Relaxed point defects in Ti2Sn3O10 (P-421m)

Each is one defect in a periodic cell, named by the atoms that it adds and removes. Nearby atoms may have rearranged, and its site needn't be the most stable one. Unless it was free, the lattice is the bulk crystal's, which may come from another functional.

Ti in place of one O atom (O79Sn24Ti17, charge +2), loosely relaxed in r2SCAN+rVV10:
120
Lattice="9.3584 0 0 0 9.3584 0 0 0 15.5417" pbc="T T T"
O 3.262 0.898 0.742
O 7.867 0.905 0.745
Ti 0.015 2.008 0.695
Ti 4.688 2.257 0.7
O 6.117 3.701 0.743
Ti 0.092 4.654 0.727
O 3.267 5.582 0.733
O 7.804 5.685 0.743
Ti 4.695 7.085 0.69
Ti 9.32 7.265 0.683
O 6.117 8.408 0.747
O 1.441 8.454 0.745
O 8.567 3.411 2.072
O 0.86 5.934 2.091
Ti 6.984 0.004 2.247
O 0.976 1.4 2.183
O 5.581 1.368 2.174
O 3.771 3.266 2.165
Ti 6.865 4.699 2.233
O 5.546 6.061 2.191
O 3.772 7.962 2.17
O 8.431 7.992 2.203
Ti 2.406 9.334 2.231
Ti 2.576 4.714 2.266
O 3.227 0.878 3.724
O 7.905 0.972 3.684
Sn 0.034 2.396 3.73
O 6.129 3.738 3.719
O 1.515 3.782 3.691
O 7.873 5.575 3.697
Sn 0.001 6.972 3.736
O 1.471 8.4 3.687
O 6.149 8.476 3.731
Sn 4.676 2.304 3.773
O 3.218 5.666 3.772
Sn 4.696 7.065 3.787
O 0.892 1.424 5.332
O 3.787 3.26 5.348
O 8.481 3.278 5.339
O 0.881 6.079 5.35
O 8.479 7.945 5.33
Sn 7.067 0.031 5.356
O 5.59 1.412 5.363
Sn 2.33 4.669 5.369
Sn 7.023 4.679 5.356
O 5.585 6.104 5.354
O 3.791 7.968 5.371
Sn 2.305 9.339 5.355
O 3.224 0.924 6.952
O 7.934 0.932 6.973
Sn 0.013 2.347 6.966
Sn 4.675 2.333 6.972
O 1.448 3.763 6.975
O 6.122 3.752 6.956
O 3.245 5.612 6.955
O 7.914 5.597 6.964
Sn 4.695 7.032 6.973
Sn 9.347 7.018 6.968
O 1.432 8.433 6.969
O 6.143 8.447 6.951
Sn 2.344 0.005 8.573
Sn 7.018 0.003 8.575
O 0.907 1.423 8.578
O 5.575 1.417 8.585
O 3.782 3.268 8.576
O 8.462 3.259 8.58
Sn 2.355 4.704 8.57
Sn 7.014 4.668 8.571
O 0.898 6.106 8.582
O 5.586 6.102 8.578
O 8.453 7.94 8.579
O 3.792 7.952 8.581
O 3.223 0.926 10.204
O 7.939 0.925 10.193
Sn 0.015 2.345 10.18
Sn 4.666 2.342 10.18
O 1.452 3.76 10.177
O 6.117 3.755 10.199
O 3.252 5.61 10.196
O 7.909 5.6 10.188
Sn 4.698 7.03 10.177
Sn 9.344 7.023 10.185
O 1.425 8.444 10.19
O 6.143 8.445 10.208
Sn 7.068 0.017 11.797
O 5.574 1.428 11.821
O 3.793 3.242 11.838
O 8.494 3.269 11.831
Sn 2.335 4.672 11.77
Sn 7.018 4.688 11.786
O 0.868 6.09 11.819
O 5.568 6.125 11.835
O 3.804 7.955 11.807
Sn 2.304 9.349 11.791
O 0.88 1.455 11.858
O 8.487 7.914 11.859
Ti 4.688 2.28 13.285
Ti 0.01 2.411 13.318
O 3.25 5.707 13.33
Ti 0.001 6.938 13.329
Ti 4.67 7.069 13.272
O 3.274 0.925 13.372
O 7.931 1.023 13.417
O 1.452 3.746 13.408
O 6.081 3.706 13.37
O 7.92 5.606 13.406
O 1.446 8.348 13.407
O 6.09 8.433 13.37
O 8.442 8.007 14.748
O 0.954 1.379 14.761
O 5.561 1.388 14.795
O 3.783 3.238 14.815
Ti 2.561 4.663 14.755
Ti 6.843 4.697 14.8
O 5.54 6.088 14.792
O 3.796 7.952 14.807
Ti 2.372 9.338 14.792
Ti 6.984 9.351 14.791
O 8.612 3.396 14.927
O 0.808 5.96 14.9

Ti in place of one O atom (O79Sn24Ti17, charge +4), loosely relaxed in r2SCAN+rVV10:
120
Lattice="9.3584 0 0 0 9.3584 0 0 0 15.5417" pbc="T T T"
O 7.87 0.839 0.743
O 3.249 0.911 0.744
Ti 9.341 1.849 0.68
Ti 4.586 2.247 0.703
Ti 0.021 4.623 0.75
O 7.861 5.734 0.737
Ti 4.679 7.153 0.696
Ti 9.282 7.362 0.671
O 6.097 8.411 0.747
O 1.432 8.472 0.745
O 6.153 3.759 0.752
O 3.256 5.603 0.752
O 8.718 3.364 2.003
O 0.834 5.927 2.072
O 0.967 1.369 2.178
O 5.576 1.383 2.159
O 3.772 3.292 2.164
O 5.525 6.076 2.203
O 3.774 7.969 2.172
O 8.425 7.993 2.201
Ti 6.921 0.007 2.283
Ti 2.526 4.739 2.286
Ti 6.771 4.741 2.268
Ti 2.395 9.328 2.267
O 3.219 0.883 3.721
O 7.899 0.97 3.662
Sn 0.05 2.378 3.744
O 6.151 3.73 3.706
O 1.528 3.77 3.692
O 7.881 5.551 3.666
Sn 9.356 6.964 3.738
O 1.477 8.393 3.684
O 6.137 8.469 3.736
Sn 4.668 2.31 3.776
O 3.196 5.681 3.761
Sn 4.671 7.067 3.814
O 0.891 1.408 5.332
O 5.594 1.411 5.347
O 3.803 3.277 5.342
O 8.49 3.274 5.327
O 0.877 6.068 5.341
O 5.588 6.092 5.343
O 8.476 7.941 5.318
Sn 7.073 0.033 5.369
Sn 2.334 4.669 5.38
Sn 7.044 4.685 5.367
O 3.793 7.975 5.382
Sn 2.311 9.339 5.374
O 6.15 8.44 6.948
O 3.23 0.935 6.952
O 7.939 0.937 6.973
Sn 0.02 2.347 6.968
Sn 4.689 2.336 6.968
O 6.141 3.746 6.951
O 1.459 3.754 6.976
O 3.247 5.618 6.954
O 7.923 5.601 6.967
Sn 4.706 7.025 6.975
Sn 9.357 7.018 6.965
O 1.44 8.428 6.974
Sn 2.358 0.005 8.57
Sn 7.023 -0.001 8.571
O 0.913 1.415 8.576
O 5.584 1.414 8.583
O 3.8 3.277 8.576
O 8.475 3.263 8.58
Sn 2.364 4.704 8.57
Sn 7.025 4.664 8.57
O 0.901 6.098 8.583
O 5.595 6.09 8.577
O 8.459 7.943 8.574
O 3.806 7.953 8.581
O 3.228 0.935 10.208
O 7.948 0.927 10.193
Sn 0.024 2.343 10.164
Sn 4.68 2.342 10.17
O 1.466 3.75 10.185
O 6.133 3.749 10.208
O 3.256 5.615 10.202
O 7.913 5.603 10.197
Sn 4.71 7.023 10.162
Sn 9.346 7.026 10.171
O 1.431 8.439 10.19
O 6.152 8.437 10.212
Sn 7.074 0.023 11.782
O 5.575 1.43 11.834
O 8.511 3.257 11.844
Sn 2.345 4.673 11.763
Sn 7.036 4.678 11.782
O 0.856 6.082 11.829
O 3.813 7.954 11.8
Sn 2.314 9.343 11.772
O 0.891 1.446 11.861
O 3.816 3.254 11.853
O 5.564 6.108 11.853
O 8.484 7.907 11.87
Ti 4.653 7.057 13.231
Ti 4.668 2.281 13.271
Ti 0.083 2.424 13.282
O 3.213 5.732 13.334
Ti 9.344 6.911 13.304
O 3.279 0.921 13.372
O 7.921 1.017 13.438
O 6.123 3.694 13.39
O 1.459 3.75 13.403
O 7.93 5.582 13.43
O 1.455 8.34 13.401
O 6.073 8.426 13.36
Ti 6.924 0.024 14.73
O 0.955 1.347 14.747
O 8.436 8.01 14.734
O 5.555 1.41 14.818
O 3.774 3.276 14.81
Ti 2.548 4.731 14.795
Ti 6.746 4.741 14.79
O 5.507 6.089 14.792
O 3.785 7.955 14.809
Ti 2.366 9.302 14.757
O 0.784 5.988 14.94
O 8.745 3.344 15.004

Ti in place of one O atom (O79Sn24Ti17, charge +6), loosely relaxed in r2SCAN+rVV10:
120
Lattice="9.3584 0 0 0 9.3584 0 0 0 15.5417" pbc="T T T"
O 3.317 5.669 0.64
Ti 0.051 1.91 0.7
Ti 4.647 2.221 0.725
Ti 4.723 7.147 0.673
Ti 9.293 7.421 0.656
O 7.945 0.844 0.795
O 3.253 0.933 0.779
O 1.658 3.721 0.781
O 6.125 3.744 0.785
Ti 0.02 4.665 0.82
O 7.824 5.693 0.819
O 6.138 8.403 0.754
O 1.427 8.5 0.779
O 8.653 3.407 2.136
Ti 2.703 4.816 2.066
O 5.595 1.357 2.169
O 3.786 3.286 2.236
O 0.882 5.821 2.164
O 5.444 6.016 2.229
O 3.75 7.925 2.185
O 8.44 7.959 2.215
O 0.98 1.445 2.269
Ti 6.775 4.729 2.297
Ti 2.432 9.332 2.287
Ti 6.9 9.284 2.273
O 3.265 0.85 3.74
O 7.817 0.872 3.716
O 7.834 5.601 3.695
O 1.47 8.401 3.699
O 6.112 8.415 3.745
Sn 9.222 2.246 3.76
Sn 4.706 2.29 3.804
O 6.182 3.698 3.754
O 3.125 5.52 3.758
Sn 0.005 6.96 3.76
Sn 4.63 7.023 3.827
O 0.962 1.508 5.292
O 3.722 3.233 5.333
O 8.577 3.355 5.301
O 0.882 5.997 5.334
O 8.485 7.909 5.344
O 5.581 1.384 5.382
Sn 7.038 4.703 5.39
O 5.514 6.049 5.375
O 3.733 7.894 5.402
Sn 2.314 9.342 5.385
Sn 7.035 9.323 5.403
Sn 2.458 4.775 5.525
O 7.966 0.94 6.942
O 3.232 0.911 6.964
Sn 4.682 2.315 6.995
Sn 0.044 2.368 6.977
O 6.137 3.729 6.95
O 1.487 3.779 6.997
O 7.916 5.598 6.984
Sn 0.002 7 6.994
Sn 4.725 7.05 7.03
O 1.421 8.436 6.971
O 6.16 8.437 6.99
O 3.287 5.647 7.088
Sn 7.067 0.025 8.588
O 0.927 1.431 8.582
O 5.603 1.408 8.594
O 3.799 3.259 8.595
O 8.485 3.262 8.587
Sn 2.357 4.677 8.642
Sn 7.019 4.65 8.59
O 0.914 6.091 8.603
O 5.613 6.096 8.609
O 8.471 7.942 8.59
O 3.807 7.968 8.615
Sn 2.347 9.355 8.59
O 3.226 0.93 10.23
O 7.972 0.919 10.222
Sn 0.031 2.342 10.183
Sn 4.69 2.321 10.181
O 1.469 3.744 10.236
O 6.131 3.741 10.226
O 3.277 5.615 10.229
O 7.931 5.589 10.211
Sn 4.721 7.036 10.186
Sn 9.352 7.016 10.185
O 1.421 8.441 10.214
O 6.168 8.441 10.216
O 5.594 1.414 11.842
Sn 2.372 4.689 11.78
Sn 7.041 4.679 11.79
O 3.811 7.936 11.843
Sn 2.314 9.337 11.793
Sn 7.075 9.355 11.79
O 0.887 1.447 11.902
O 3.822 3.241 11.875
O 8.509 3.255 11.861
O 0.884 6.089 11.859
O 5.585 6.12 11.875
O 8.493 7.891 11.899
Ti 4.694 2.27 13.256
Ti 0.017 2.389 13.297
Ti 9.334 6.897 13.305
Ti 4.693 7.056 13.257
O 3.292 0.922 13.394
O 7.927 1.024 13.437
O 6.143 3.68 13.401
O 1.445 3.758 13.413
O 7.949 5.574 13.446
O 3.265 5.67 13.387
O 1.463 8.339 13.443
O 6.096 8.44 13.397
Ti 2.546 4.573 14.712
O 8.442 8.021 14.741
Ti 6.96 0.06 14.757
O 0.946 1.356 14.76
O 5.584 1.397 14.85
O 3.848 3.261 14.796
Ti 6.788 4.682 14.816
O 5.567 6.095 14.811
O 3.811 7.973 14.83
Ti 2.386 9.314 14.76
O 0.74 5.983 15.031
O 8.656 3.358 15.054

Ti in place of one O atom (O79Sn24Ti17, charge +3, atomic moments summing to 0.9 μB), loosely relaxed in r2SCAN+rVV10:
120
Lattice="9.3584 0 0 0 9.3584 0 0 0 15.5417" pbc="T T T"
O 3.263 0.907 0.743
O 7.872 0.878 0.746
Ti 9.353 1.953 0.689
Ti 4.664 2.26 0.7
O 6.121 3.721 0.746
Ti 0.077 4.632 0.736
O 3.265 5.588 0.738
O 7.823 5.681 0.746
Ti 4.688 7.103 0.693
Ti 9.33 7.32 0.683
O 6.107 8.407 0.746
O 1.441 8.467 0.746
O 8.609 3.398 2.049
O 0.848 5.936 2.077
O 0.973 1.395 2.177
O 5.58 1.373 2.168
O 3.775 3.275 2.166
Ti 6.831 4.714 2.247
O 5.537 6.063 2.196
O 3.773 7.966 2.169
O 8.429 7.988 2.194
Ti 2.414 9.343 2.25
Ti 6.955 0.004 2.263
Ti 2.562 4.72 2.271
O 3.226 0.883 3.724
O 7.902 0.968 3.671
Sn 0.037 2.393 3.733
O 6.142 3.735 3.713
O 1.518 3.782 3.687
O 7.873 5.569 3.683
Sn 0.002 6.969 3.735
O 1.474 8.401 3.681
O 6.145 8.471 3.73
Sn 4.678 2.309 3.777
O 3.207 5.672 3.765
Sn 4.685 7.064 3.798
O 0.89 1.42 5.327
O 3.793 3.269 5.344
O 8.484 3.278 5.333
O 0.879 6.075 5.345
O 5.585 6.098 5.349
O 8.479 7.944 5.322
Sn 7.07 0.032 5.361
O 5.593 1.411 5.355
Sn 2.33 4.669 5.373
Sn 7.033 4.684 5.363
O 3.791 7.973 5.373
Sn 2.303 9.339 5.363
O 6.146 8.444 6.949
O 3.224 0.928 6.951
O 7.935 0.934 6.973
Sn 0.015 2.348 6.966
Sn 4.679 2.334 6.968
O 6.128 3.749 6.954
O 1.452 3.759 6.974
O 3.244 5.617 6.954
O 7.917 5.6 6.966
Sn 4.698 7.03 6.973
Sn 9.35 7.018 6.966
O 1.434 8.431 6.972
Sn 2.349 0.006 8.572
Sn 7.018 0.001 8.574
O 0.908 1.42 8.576
O 5.576 1.415 8.583
O 3.788 3.272 8.575
O 8.466 3.262 8.579
Sn 2.357 4.705 8.569
Sn 7.017 4.667 8.571
O 0.898 6.102 8.582
O 5.586 6.096 8.578
O 8.455 7.942 8.577
O 3.797 7.953 8.582
O 3.223 0.93 10.208
O 7.943 0.925 10.194
Sn 0.017 2.345 10.171
Sn 4.67 2.342 10.174
O 1.456 3.756 10.181
O 6.122 3.752 10.204
O 3.25 5.612 10.2
O 7.909 5.602 10.192
Sn 4.701 7.027 10.171
Sn 9.343 7.023 10.178
O 1.425 8.441 10.19
O 6.146 8.441 10.212
Sn 7.071 0.018 11.79
O 5.576 1.429 11.826
O 3.804 3.247 11.846
O 8.499 3.264 11.837
Sn 2.335 4.669 11.768
Sn 7.025 4.686 11.783
O 0.862 6.089 11.828
O 5.563 6.117 11.844
O 3.806 7.953 11.808
Sn 2.303 9.344 11.782
O 0.882 1.453 11.861
O 8.487 7.909 11.868
Ti 4.689 2.284 13.275
Ti 0.028 2.413 13.305
O 3.229 5.716 13.335
Ti 9.357 6.93 13.319
Ti 4.657 7.058 13.257
O 3.279 0.924 13.369
O 7.931 1.013 13.428
O 1.452 3.745 13.408
O 6.103 3.7 13.38
O 7.923 5.598 13.416
O 1.447 8.351 13.412
O 6.084 8.428 13.368
O 0.956 1.375 14.762
O 5.563 1.395 14.803
O 3.786 3.248 14.808
Ti 2.557 4.672 14.769
Ti 6.815 4.714 14.799
O 5.53 6.082 14.792
O 3.79 7.953 14.809
O 8.439 8 14.755
Ti 2.386 9.34 14.776
Ti 6.953 9.353 14.77
O 8.646 3.377 14.95
O 0.796 5.971 14.923

Ti in place of one O atom (O79Sn24Ti17, charge +5, atomic moments summing to 0.7 μB), loosely relaxed in r2SCAN+rVV10:
120
Lattice="9.3584 0 0 0 9.3584 0 0 0 15.5417" pbc="T T T"
Ti 0.049 1.923 0.71
Ti 4.65 2.228 0.727
O 3.312 5.662 0.667
Ti 4.743 7.172 0.693
Ti 9.318 7.415 0.666
O 3.267 0.93 0.772
O 7.941 0.861 0.772
O 1.64 3.719 0.769
O 6.119 3.749 0.775
Ti 0.006 4.661 0.799
O 7.816 5.701 0.794
O 6.149 8.428 0.777
O 1.454 8.481 0.768
O 8.621 3.41 2.071
Ti 2.68 4.805 2.104
O 0.859 5.855 2.127
O 0.978 1.395 2.229
O 5.606 1.38 2.177
O 3.788 3.286 2.23
O 5.483 6.04 2.223
O 3.772 7.948 2.184
O 8.453 7.978 2.213
Ti 6.965 0.004 2.307
Ti 6.789 4.722 2.296
Ti 2.425 9.345 2.293
O 3.25 0.865 3.747
O 7.913 0.963 3.705
O 6.162 3.72 3.749
O 3.152 5.562 3.747
O 7.856 5.579 3.696
O 1.485 8.388 3.696
O 6.146 8.455 3.741
Sn 4.702 2.296 3.807
Sn 0.031 2.392 3.793
Sn 0.003 6.963 3.757
Sn 4.658 7.047 3.821
O 3.751 3.225 5.347
O 0.864 6.018 5.34
O 8.49 7.926 5.34
Sn 7.071 0.006 5.394
O 0.92 1.429 5.364
O 5.6 1.396 5.378
O 8.494 3.294 5.382
Sn 2.362 4.678 5.436
Sn 7.032 4.693 5.398
O 5.548 6.069 5.359
O 3.76 7.92 5.39
Sn 2.312 9.329 5.395
O 3.241 0.899 6.974
O 7.951 0.92 6.985
Sn 0.024 2.338 7.012
Sn 4.684 2.31 6.999
O 6.117 3.74 6.966
O 1.461 3.751 7.005
O 3.254 5.608 6.991
O 7.906 5.602 6.992
Sn 4.709 7.023 7.009
Sn 9.352 6.999 6.994
O 1.434 8.41 6.986
O 6.151 8.429 6.968
O 0.923 1.409 8.607
O 5.595 1.399 8.602
O 3.792 3.253 8.597
O 8.469 3.251 8.611
Sn 7.014 4.649 8.592
Sn 2.363 4.683 8.606
O 0.909 6.085 8.601
O 5.593 6.083 8.603
O 3.798 7.941 8.605
O 8.464 7.93 8.599
Sn 2.351 9.344 8.593
Sn 7.039 9.35 8.592
O 3.233 0.914 10.233
O 7.96 0.909 10.22
Sn 0.028 2.331 10.197
Sn 4.684 2.32 10.183
O 1.464 3.744 10.218
O 6.122 3.742 10.23
O 3.266 5.606 10.22
O 7.92 5.591 10.213
Sn 4.71 7.022 10.185
Sn 9.354 7.007 10.189
O 1.427 8.428 10.218
O 6.153 8.429 10.227
O 5.593 1.414 11.844
Sn 2.361 4.675 11.773
Sn 7.036 4.677 11.792
O 3.805 7.93 11.843
Sn 2.309 9.334 11.797
Sn 7.075 9.354 11.794
O 0.887 1.446 11.904
O 3.817 3.235 11.871
O 8.505 3.254 11.867
O 0.88 6.084 11.863
O 5.576 6.114 11.872
O 8.495 7.892 11.896
Ti 4.694 2.272 13.26
Ti 0.013 2.395 13.317
Ti 9.333 6.899 13.315
Ti 4.683 7.049 13.261
O 3.293 0.924 13.391
O 7.926 1.014 13.442
O 6.133 3.686 13.397
O 1.452 3.753 13.415
O 7.936 5.59 13.438
O 3.262 5.664 13.379
O 1.464 8.344 13.445
O 6.096 8.431 13.396
Ti 2.55 4.587 14.727
Ti 6.952 0.044 14.767
O 0.945 1.359 14.763
O 5.584 1.399 14.844
O 3.848 3.263 14.799
Ti 6.78 4.691 14.814
O 5.559 6.101 14.812
O 3.817 7.974 14.829
O 8.449 8.016 14.752
Ti 2.396 9.317 14.766
O 8.649 3.374 15.006
O 0.75 5.987 15.002

Sn in place of one O atom (O79Sn25Ti16, charge +2), loosely relaxed in r2SCAN+rVV10:
120
Lattice="9.3584 0 0 0 9.3584 0 0 0 15.5417" pbc="T T T"
Ti 4.65 2.341 0.645
O 3.312 5.643 0.64
Ti 4.766 7.078 0.605
O 3.331 0.865 0.698
Ti 9.313 2.327 0.708
O 6.079 3.762 0.721
O 7.908 5.614 0.739
Ti 9.298 7.017 0.713
O 1.5 8.37 0.728
O 6.089 8.467 0.738
O 7.887 0.959 0.764
O 1.472 3.857 0.785
O 1.029 1.304 1.803
O 8.458 3.375 2.051
Ti 6.877 4.644 2.112
Ti 2.567 4.866 2.052
O 8.406 7.971 2.148
Ti 2.523 9.29 2.067
Ti 6.913 0.064 2.175
O 5.567 1.429 2.182
O 3.697 3.295 2.179
O 5.644 6.085 2.158
O 3.743 7.883 2.189
O 0.943 6.077 2.263
O 7.804 0.799 3.729
O 3.182 0.902 3.723
Sn 0.351 1.332 3.735
O 6.112 3.816 3.716
Sn 0.249 3.928 3.718
O 3.291 5.544 3.705
Sn 4.73 6.983 3.749
O 6.07 8.464 3.721
O 1.265 8.741 3.742
Sn 4.636 2.371 3.758
O 8.087 5.445 3.764
Sn 9.317 7.146 3.765
O 3.776 7.845 5.344
O 5.534 1.462 5.358
O 3.721 3.258 5.368
O 8.461 3.33 5.416
Sn 6.961 4.665 5.408
Sn 2.356 4.768 5.384
O 5.61 6.129 5.378
O 0.962 6.297 5.356
O 8.386 7.961 5.383
Sn 6.908 9.348 5.39
Sn 2.469 9.317 5.452
O 1.001 1.303 5.663
O 7.866 0.961 6.95
O 3.355 0.85 7.038
Sn 4.659 2.372 7.006
Sn 9.33 2.376 7.022
O 1.394 3.833 6.987
O 6.083 3.79 7.007
O 3.263 5.595 6.992
O 7.912 5.627 6.976
Sn 4.681 7.018 7.024
Sn 9.341 7.062 7.003
O 1.507 8.387 7.019
O 6.067 8.469 7.009
Sn 2.33 0.005 8.612
Sn 7.017 0.048 8.591
O 0.903 1.443 8.61
O 5.599 1.478 8.607
O 3.733 3.262 8.599
O 8.436 3.267 8.624
Sn 2.309 4.699 8.598
Sn 7.034 4.711 8.599
O 0.877 6.123 8.61
O 5.594 6.116 8.607
O 3.763 7.926 8.619
O 8.451 7.983 8.597
O 3.255 0.927 10.203
O 7.925 0.926 10.216
Sn 0.004 2.348 10.217
Sn 4.673 2.366 10.2
O 1.422 3.788 10.215
O 6.093 3.799 10.195
O 3.249 5.607 10.195
O 7.918 5.623 10.216
Sn 4.687 7.034 10.207
Sn 9.343 7.053 10.212
O 1.43 8.46 10.224
O 6.111 8.463 10.192
Sn 2.357 0.028 11.796
Sn 6.998 0.001 11.793
O 0.894 1.448 11.843
O 5.571 1.461 11.839
O 3.779 3.247 11.844
O 8.449 3.249 11.834
Sn 2.351 4.706 11.786
Sn 7 4.685 11.789
O 0.886 6.137 11.849
O 5.571 6.136 11.842
O 3.788 7.931 11.84
O 8.462 7.938 11.859
Ti 9.324 2.332 13.319
Ti 4.675 2.35 13.321
Ti 0.006 7.019 13.329
Ti 4.621 6.996 13.319
O 3.288 0.928 13.399
O 7.94 0.949 13.392
O 1.398 3.752 13.356
O 6.072 3.761 13.396
O 3.264 5.624 13.392
O 7.942 5.643 13.375
O 1.415 8.408 13.376
O 6.092 8.444 13.408
O 0.923 1.424 14.727
O 8.452 3.3 14.745
Ti 2.247 0.021 14.769
Ti 7.022 0.004 14.783
O 5.595 1.455 14.811
O 3.738 3.24 14.806
Ti 2.22 4.635 14.778
Ti 7.087 4.683 14.768
O 0.879 6.091 14.803
O 5.617 6.125 14.791
O 3.795 7.932 14.795
O 8.46 7.961 14.833

Sn in place of one O atom (O79Sn25Ti16, charge +4), loosely relaxed in r2SCAN+rVV10:
120
Lattice="9.3584 0 0 0 9.3584 0 0 0 15.5417" pbc="T T T"
O 7.872 0.764 0.738
O 3.277 0.91 0.744
Ti 9.284 1.841 0.677
Ti 4.659 2.25 0.701
O 6.077 3.762 0.745
Sn 0.333 4.518 0.749
O 3.227 5.545 0.738
O 7.949 5.576 0.743
Ti 4.714 7.117 0.695
Ti 9.305 7.385 0.684
O 6.06 8.423 0.739
O 1.383 8.555 0.743
O 8.484 3.272 2.067
O 0.925 6.097 2.1
O 0.968 1.423 2.161
O 5.598 1.398 2.16
O 3.76 3.289 2.173
Ti 6.86 4.686 2.247
O 5.553 6.064 2.18
O 3.733 7.922 2.174
O 8.378 7.968 2.197
Ti 6.934 0 2.298
Ti 2.408 9.341 2.262
Ti 2.626 4.773 2.358
O 1.477 3.841 3.649
O 3.242 0.883 3.711
O 7.904 0.93 3.674
Sn 0.019 2.39 3.732
O 6.133 3.752 3.718
O 7.902 5.547 3.671
Sn 9.355 6.984 3.743
O 1.446 8.451 3.686
O 6.124 8.487 3.743
Sn 4.682 2.318 3.779
O 3.278 5.626 3.818
Sn 4.71 7.066 3.798
O 0.914 1.455 5.319
O 3.759 3.247 5.341
O 8.478 3.27 5.334
O 0.898 6.095 5.344
O 8.457 7.928 5.327
Sn 7.063 0.028 5.381
O 5.6 1.423 5.353
Sn 2.302 4.648 5.4
Sn 7.043 4.692 5.366
O 5.614 6.121 5.351
O 3.775 7.956 5.36
Sn 2.311 9.354 5.367
O 6.117 3.763 6.947
O 3.249 5.599 6.95
O 3.238 0.921 6.954
O 7.941 0.919 6.975
Sn 0.005 2.34 6.971
Sn 4.678 2.34 6.97
O 1.428 3.764 6.994
O 7.935 5.589 6.972
Sn 4.688 7.024 6.971
Sn 9.353 7.023 6.973
O 1.421 8.45 6.964
O 6.122 8.451 6.952
Sn 2.347 0.004 8.57
O 0.913 1.422 8.576
O 5.585 1.427 8.58
O 8.447 3.245 8.583
O 3.779 3.269 8.575
Sn 2.361 4.711 8.573
Sn 7.014 4.665 8.573
O 0.913 6.118 8.587
O 5.586 6.098 8.578
O 3.776 7.935 8.58
O 8.443 7.936 8.579
Sn 7.006 9.353 8.571
O 3.237 0.921 10.207
O 7.939 0.918 10.184
Sn 0.012 2.332 10.169
Sn 4.671 2.345 10.165
O 1.437 3.757 10.17
O 6.109 3.766 10.215
O 3.253 5.595 10.213
O 7.922 5.594 10.192
Sn 4.689 7.02 10.167
Sn 9.343 7.03 10.176
O 1.422 8.449 10.194
O 6.121 8.448 10.209
Sn 2.299 0.003 11.781
Sn 7.072 0.017 11.768
O 5.583 1.437 11.825
O 8.497 3.257 11.84
Sn 2.302 4.65 11.754
Sn 7.036 4.692 11.783
O 0.869 6.1 11.836
O 5.584 6.137 11.849
O 3.787 7.94 11.82
O 0.892 1.473 11.863
O 3.776 3.23 11.852
O 8.472 7.906 11.86
Ti 4.691 2.296 13.25
Ti 4.691 7.087 13.239
Ti 0.005 2.421 13.319
O 3.289 5.668 13.287
Ti 9.353 6.939 13.318
O 6.062 8.435 13.345
O 3.298 0.924 13.378
O 7.92 0.98 13.421
O 6.102 3.708 13.377
O 7.948 5.578 13.428
O 1.426 8.394 13.406
O 1.419 3.8 13.463
Ti 6.92 0.001 14.734
Ti 2.65 4.729 14.697
O 8.39 7.975 14.748
O 0.956 1.401 14.763
O 5.575 1.411 14.812
O 3.785 3.26 14.804
Ti 6.827 4.694 14.804
O 5.545 6.086 14.801
O 3.756 7.919 14.809
Ti 2.397 9.335 14.762
O 8.515 3.227 14.919
O 0.857 6.141 14.897
